Relaxed structures from a DFT study of the etch step (*Si)GeBr3 + HF(g) + H2O(g) → *SiH + GeBr3F(g) + H2O(g) (HF breaking the last Ge-Si back bond, with H2O as the proton's relay) on Si(111), with one H on each top Si atom

They can include metastable forms, forms that only their symmetry keeps from distorting, and reference structures, such as a clean host or a free molecule. Many lattices were held, and may come from another functional. Learned potentials proposed many of the starting structures, and made any amorphous part.

A slab (3 Br, 1 F, 1 Ge, 20 H, 1 O and 54 Si atoms), relaxed in r2SCAN+rVV10 with the first 27 atoms held:
80
Lattice="11.531 0 0 -5.7655 9.9861 0 0 0 27.5" pbc="T T F"
H 1.922 1.11 6
H 5.765 1.11 6
H 9.609 1.11 6
H 0 4.438 6
H 3.844 4.438 6
H 7.687 4.438 6
H -1.922 7.767 6
H 1.922 7.767 6
H 5.766 7.767 6
Si 1.922 1.11 7.496
Si 5.765 1.11 7.496
Si 9.609 1.11 7.496
Si 0 4.438 7.496
Si 3.844 4.438 7.496
Si 7.687 4.438 7.496
Si -1.922 7.767 7.496
Si 1.922 7.767 7.496
Si 5.766 7.767 7.496
Si 0 0 8.28
Si 3.844 0 8.28
Si 7.687 0 8.28
Si -1.922 3.329 8.28
Si 1.922 3.329 8.28
Si 5.766 3.329 8.28
Si -3.844 6.657 8.28
Si 0 6.657 8.28
Si 3.844 6.657 8.28
Si -0.002 0.008 10.622
Si 3.847 0.01 10.628
Si -1.916 3.324 10.623
Si 1.925 3.329 10.644
Si 5.76 3.329 10.639
Si 7.675 6.65 10.614
Si 0.011 6.653 10.627
Si 3.841 6.651 10.638
Si 1.919 9.985 10.618
Si 0.003 2.221 11.436
Si 7.69 2.216 11.396
Si 5.76 5.544 11.442
Si -1.926 5.552 11.366
Si -3.842 8.87 11.363
Si -0.001 8.874 11.398
Si 3.843 8.879 11.394
Si 3.843 2.225 11.461
Si 1.928 5.542 11.46
Si 7.695 2.216 13.736
Si -1.924 5.558 13.689
Si -3.837 8.869 13.687
Si -0.005 8.872 13.739
Si 3.841 8.884 13.733
Si 0.004 2.226 13.797
Si 3.845 2.199 13.844
Si 1.901 5.556 13.842
Si 5.787 5.559 13.816
Si 1.91 1.056 14.532
Si 5.799 1.091 14.526
Si 9.607 1.106 14.514
Si 7.728 4.426 14.503
Si -0.055 4.456 14.546
Si -1.933 7.761 14.484
Si 1.923 7.799 14.527
Si 5.774 7.808 14.497
Si 3.855 4.447 14.569
H 1.901 0.816 16.003
H 5.865 1.046 16.015
H 9.584 1.088 16.01
H 7.829 4.383 15.988
H -0.258 4.565 16.014
H -1.952 7.747 15.979
H 1.92 7.875 16.016
H 5.789 7.922 15.982
F 1.733 3.226 16.394
Ge 3.991 4.544 17.029
H 1.344 2.835 17.217
Br 5.903 5.64 17.816
Br 4.257 2.481 18.152
Br 2.324 5.699 18.168
H 0.616 1.336 18.38
O 0.919 2.245 18.493
H 1.779 2.182 18.939

A slab (3 Br, 1 F, 1 Ge, 20 H, 1 O and 54 Si atoms), relaxed in r2SCAN+rVV10 with the first 27 atoms held:
80
Lattice="11.531 0 0 -5.7655 9.9861 0 0 0 27.5" pbc="T T F"
H 1.922 1.11 6
H 5.765 1.11 6
H 9.609 1.11 6
H 0 4.438 6
H 3.844 4.438 6
H 7.687 4.438 6
H -1.922 7.767 6
H 1.922 7.767 6
H 5.766 7.767 6
Si 1.922 1.11 7.496
Si 5.765 1.11 7.496
Si 9.609 1.11 7.496
Si 0 4.438 7.496
Si 3.844 4.438 7.496
Si 7.687 4.438 7.496
Si -1.922 7.767 7.496
Si 1.922 7.767 7.496
Si 5.766 7.767 7.496
Si 0 0 8.28
Si 3.844 0 8.28
Si 7.687 0 8.28
Si -1.922 3.329 8.28
Si 1.922 3.329 8.28
Si 5.766 3.329 8.28
Si -3.844 6.657 8.28
Si 0 6.657 8.28
Si 3.844 6.657 8.28
Si -0.001 -0.001 10.627
Si 7.688 0 10.628
Si -1.922 3.328 10.628
Si 1.922 3.33 10.628
Si 5.766 3.329 10.628
Si -3.844 6.655 10.629
Si 0.001 6.657 10.628
Si 3.845 6.657 10.63
Si -1.923 9.985 10.624
Si 0.001 2.218 11.413
Si 3.844 2.216 11.407
Si 7.688 2.218 11.414
Si -1.92 5.547 11.415
Si 1.923 5.548 11.417
Si 5.767 5.547 11.418
Si -3.843 8.876 11.41
Si -0.001 8.878 11.409
Si 3.844 8.876 11.415
Si 0 2.221 13.764
Si 3.847 2.216 13.755
Si 7.688 2.217 13.764
Si -1.918 5.547 13.767
Si 1.926 5.55 13.768
Si 5.768 5.545 13.772
Si -3.842 8.872 13.759
Si 0 8.878 13.756
Si 3.843 8.875 13.767
Si 1.924 1.107 14.513
Si 5.766 1.107 14.524
Si 9.611 1.109 14.525
Si 0.006 4.438 14.529
Si 3.845 4.43 14.519
Si 7.693 4.436 14.527
Si -1.918 7.767 14.523
Si 1.917 7.771 14.523
Si 5.768 7.767 14.524
H 1.922 1.101 16.012
H 5.762 1.107 16.02
H 9.614 1.116 16.021
H 0.009 4.432 16.026
H 3.846 4.397 16.01
H 7.705 4.428 16.023
H -1.92 7.771 16.019
H 1.897 7.789 16.014
H 5.783 7.779 16.017
H 2.296 3.848 17.821
F 2.551 5.924 17.793
H 2.469 2.333 17.9
O 2.677 3.149 18.364
Br 5.706 5.458 18.379
Br 3.882 8.727 18.509
Ge 3.764 6.494 18.895
Br 3.03 6.019 20.973

A slab (3 Br, 1 F, 1 Ge, 20 H, 1 O and 54 Si atoms), relaxed in r2SCAN+rVV10 with the first 27 atoms held:
80
Lattice="11.531 0 0 -5.7655 9.9861 0 0 0 27.5" pbc="T T F"
H 1.922 1.11 6
H 5.765 1.11 6
H 9.609 1.11 6
H 0 4.438 6
H 3.844 4.438 6
H 7.687 4.438 6
H -1.922 7.767 6
H 1.922 7.767 6
H 5.766 7.767 6
Si 1.922 1.11 7.496
Si 5.765 1.11 7.496
Si 9.609 1.11 7.496
Si 0 4.438 7.496
Si 3.844 4.438 7.496
Si 7.687 4.438 7.496
Si -1.922 7.767 7.496
Si 1.922 7.767 7.496
Si 5.766 7.767 7.496
Si 0 0 8.28
Si 3.844 0 8.28
Si 7.687 0 8.28
Si -1.922 3.329 8.28
Si 1.922 3.329 8.28
Si 5.766 3.329 8.28
Si -3.844 6.657 8.28
Si 0 6.657 8.28
Si 3.844 6.657 8.28
Si 3.846 0.005 10.62
Si 7.691 0 10.625
Si 11.527 0.002 10.623
Si -1.921 3.33 10.629
Si 1.922 3.328 10.634
Si 5.768 3.328 10.635
Si 0.001 6.65 10.625
Si 3.844 6.658 10.634
Si 7.689 6.651 10.624
Si 0 2.218 11.418
Si 3.845 2.221 11.427
Si 7.691 2.216 11.417
Si -1.921 5.549 11.416
Si 1.928 5.545 11.426
Si 5.764 5.547 11.427
Si -3.842 8.876 11.376
Si 0.001 8.872 11.383
Si 3.845 8.876 11.423
Si -3.828 8.875 13.705
Si -0.008 8.869 13.715
Si 0.001 2.222 13.769
Si 3.847 2.188 13.792
Si 7.691 2.214 13.767
Si -1.918 5.558 13.763
Si 1.897 5.556 13.79
Si 5.794 5.555 13.793
Si 3.84 8.879 13.778
Si 1.909 1.081 14.518
Si 5.783 1.078 14.52
Si 9.614 1.112 14.535
Si -0.019 4.434 14.544
Si 3.845 4.436 14.488
Si 7.715 4.429 14.531
Si -1.922 7.779 14.511
Si 1.902 7.786 14.525
Si 5.79 7.792 14.506
H 1.909 0.994 16.006
H 5.785 0.999 16.007
H 9.612 1.114 16.029
H -0.044 4.445 16.026
H 7.738 4.431 16.015
H -1.932 7.849 15.998
H 1.83 7.826 16.012
H 5.867 7.85 15.997
Ge 3.824 4.427 16.91
F -1.826 5.612 17.317
H -2.667 5.923 17.661
H 6.921 6.968 17.689
Br 2.006 3.39 17.877
Br 5.664 3.365 17.892
Br 3.87 6.556 17.856
O 7.453 6.362 18.22
H 6.882 5.59 18.351

A slab (3 Br, 1 F, 1 Ge, 20 H, 1 O and 54 Si atoms), relaxed in r2SCAN+rVV10 with the first 27 atoms held:
80
Lattice="11.531 0 0 -5.7655 9.9861 0 0 0 27.5" pbc="T T F"
H 1.922 1.11 6
H 5.765 1.11 6
H 9.609 1.11 6
H 0 4.438 6
H 3.844 4.438 6
H 7.687 4.438 6
H -1.922 7.767 6
H 1.922 7.767 6
H 5.766 7.767 6
Si 1.922 1.11 7.496
Si 5.765 1.11 7.496
Si 9.609 1.11 7.496
Si 0 4.438 7.496
Si 3.844 4.438 7.496
Si 7.687 4.438 7.496
Si -1.922 7.767 7.496
Si 1.922 7.767 7.496
Si 5.766 7.767 7.496
Si 0 0 8.28
Si 3.844 0 8.28
Si 7.687 0 8.28
Si -1.922 3.329 8.28
Si 1.922 3.329 8.28
Si 5.766 3.329 8.28
Si -3.844 6.657 8.28
Si 0 6.657 8.28
Si 3.844 6.657 8.28
Si 0.003 -0.001 10.628
Si 3.84 0.002 10.625
Si 7.691 0.003 10.625
Si 1.922 3.327 10.634
Si 5.767 3.326 10.634
Si 9.609 3.323 10.624
Si 0.007 6.655 10.62
Si 3.845 6.658 10.634
Si 7.684 6.66 10.624
Si 0 2.218 11.419
Si 3.845 2.221 11.426
Si 7.689 2.218 11.424
Si -1.919 5.548 11.376
Si 1.927 5.544 11.429
Si 5.765 5.544 11.424
Si -3.84 8.875 11.414
Si 0 8.876 11.384
Si 3.845 8.878 11.416
Si -1.912 5.561 13.706
Si -0.008 8.871 13.717
Si 0.005 2.216 13.771
Si 3.841 2.189 13.79
Si 7.691 2.213 13.779
Si 1.899 5.562 13.796
Si 5.789 5.563 13.789
Si -3.831 8.872 13.761
Si 3.844 8.877 13.767
Si 1.911 1.09 14.542
Si 5.775 1.08 14.526
Si 9.616 1.107 14.536
Si -0.029 4.438 14.522
Si 3.847 4.435 14.487
Si 7.726 4.444 14.505
Si -1.909 7.758 14.512
Si 1.906 7.793 14.522
Si 5.774 7.788 14.529
H 5.773 0.997 16.013
H 1.909 1.06 16.025
H 9.617 1.103 16.031
H -0.11 4.484 16.01
H 7.815 4.487 15.995
H -1.857 7.717 16
H 1.839 7.835 16.01
H 5.786 7.803 16.013
Ge 3.838 4.415 16.911
F -3.77 8.917 17.32
H -3.916 8.043 17.689
H 7.572 5.834 17.824
Br 2.042 3.342 17.88
Br 5.718 3.408 17.851
Br 3.822 6.541 17.894
O 7.284 6.624 18.298
H 6.325 6.515 18.387

A slab (3 Br, 1 F, 1 Ge, 20 H, 1 O and 54 Si atoms), relaxed in r2SCAN+rVV10 with the first 27 atoms held:
80
Lattice="11.531 0 0 -5.7655 9.9861 0 0 0 27.5" pbc="T T F"
H 1.922 1.11 6
H 5.765 1.11 6
H 9.609 1.11 6
H 0 4.438 6
H 3.844 4.438 6
H 7.687 4.438 6
H -1.922 7.767 6
H 1.922 7.767 6
H 5.766 7.767 6
Si 1.922 1.11 7.496
Si 5.765 1.11 7.496
Si 9.609 1.11 7.496
Si 0 4.438 7.496
Si 3.844 4.438 7.496
Si 7.687 4.438 7.496
Si -1.922 7.767 7.496
Si 1.922 7.767 7.496
Si 5.766 7.767 7.496
Si 0 0 8.28
Si 3.844 0 8.28
Si 7.687 0 8.28
Si -1.922 3.329 8.28
Si 1.922 3.329 8.28
Si 5.766 3.329 8.28
Si -3.844 6.657 8.28
Si 0 6.657 8.28
Si 3.844 6.657 8.28
Si 3.846 0.005 10.626
Si 11.529 0 10.626
Si 1.928 3.327 10.636
Si 5.764 3.326 10.636
Si 9.609 3.325 10.617
Si 0.008 6.656 10.623
Si 3.844 6.657 10.636
Si 7.683 6.657 10.623
Si 1.922 9.985 10.628
Si -0.002 2.221 11.404
Si 3.846 2.218 11.446
Si 7.692 2.219 11.41
Si -1.92 5.548 11.373
Si 1.927 5.544 11.434
Si 5.764 5.545 11.428
Si -3.839 8.877 11.395
Si -0.003 8.874 11.403
Si 3.844 8.876 11.421
Si -0.003 2.224 13.747
Si -1.921 5.558 13.7
Si -3.825 8.878 13.735
Si -0.009 8.875 13.745
Si 3.852 2.185 13.819
Si 7.688 2.217 13.756
Si 1.902 5.559 13.801
Si 5.79 5.552 13.796
Si 3.839 8.88 13.777
Si 1.896 1.096 14.523
Si 5.797 1.086 14.548
Si 9.613 1.117 14.521
Si -0.034 4.441 14.514
Si 3.845 4.433 14.507
Si 7.726 4.437 14.514
Si -1.919 7.751 14.512
Si 1.906 7.788 14.535
Si 5.785 7.79 14.506
H 5.883 1.042 16.026
H 1.805 1.058 16.004
H 9.62 1.126 16.017
H -0.118 4.468 16.001
H 7.801 4.476 16.002
H -1.931 7.669 15.999
H 1.847 7.827 16.023
H 5.841 7.825 16.001
Ge 3.866 4.422 16.927
F 3.927 0.047 17.078
H -4.507 8.54 17.499
H -2.633 9.674 17.473
Br 1.999 3.411 17.873
Br 5.683 3.361 17.879
Br 3.885 6.555 17.861
O -3.987 9.091 18.099
H -4.577 9.804 18.368

A slab (3 Br, 1 F, 1 Ge, 20 H, 1 O and 54 Si atoms), relaxed in r2SCAN+rVV10 with the first 27 atoms held:
80
Lattice="11.531 0 0 -5.7655 9.9861 0 0 0 27.5" pbc="T T F"
H 1.922 1.11 6
H 5.765 1.11 6
H 9.609 1.11 6
H 0 4.438 6
H 3.844 4.438 6
H 7.687 4.438 6
H -1.922 7.767 6
H 1.922 7.767 6
H 5.766 7.767 6
Si 1.922 1.11 7.496
Si 5.765 1.11 7.496
Si 9.609 1.11 7.496
Si 0 4.438 7.496
Si 3.844 4.438 7.496
Si 7.687 4.438 7.496
Si -1.922 7.767 7.496
Si 1.922 7.767 7.496
Si 5.766 7.767 7.496
Si 0 0 8.28
Si 3.844 0 8.28
Si 7.687 0 8.28
Si -1.922 3.329 8.28
Si 1.922 3.329 8.28
Si 5.766 3.329 8.28
Si -3.844 6.657 8.28
Si 0 6.657 8.28
Si 3.844 6.657 8.28
Si 0.002 -0.001 10.618
Si 3.844 0.004 10.627
Si 7.687 0.005 10.624
Si 1.925 3.331 10.632
Si 5.77 3.326 10.638
Si 9.604 3.327 10.624
Si 0.004 6.655 10.627
Si 3.844 6.654 10.632
Si 7.684 6.655 10.628
Si 0 2.219 11.393
Si 3.845 2.224 11.433
Si 7.691 2.217 11.434
Si -1.921 5.548 11.398
Si 1.926 5.546 11.437
Si 5.763 5.545 11.433
Si -3.841 8.876 11.4
Si 0 8.876 11.397
Si 3.844 8.877 11.393
Si -0.006 2.213 13.729
Si -1.924 5.552 13.738
Si -3.836 8.874 13.742
Si -0.003 8.878 13.738
Si 3.847 8.886 13.73
Si 3.848 2.189 13.802
Si 7.701 2.212 13.791
Si 1.896 5.564 13.807
Si 5.795 5.561 13.802
Si 1.896 1.098 14.516
Si 5.787 1.089 14.542
Si 9.629 1.099 14.529
Si -0.027 4.418 14.519
Si 3.846 4.439 14.496
Si 7.717 4.431 14.543
Si -1.917 7.765 14.513
Si 1.927 7.803 14.519
Si 5.764 7.797 14.517
H 5.789 1.029 16.027
H 1.838 1.067 16.005
H 9.692 1.063 16.015
H -0.086 4.381 16.007
H 7.77 4.46 16.027
H -1.917 7.765 16.008
H 1.929 7.872 16.007
H 5.762 7.862 16.006
Ge 3.816 4.465 16.944
F 7.866 2.146 17.301
Br 3.784 2.343 17.946
Br 1.994 5.515 17.91
Br 5.638 5.526 17.945
H 7.488 2.309 18.172
H 5.844 2.531 19.324
O 6.785 2.618 19.544
H 6.895 3.562 19.71
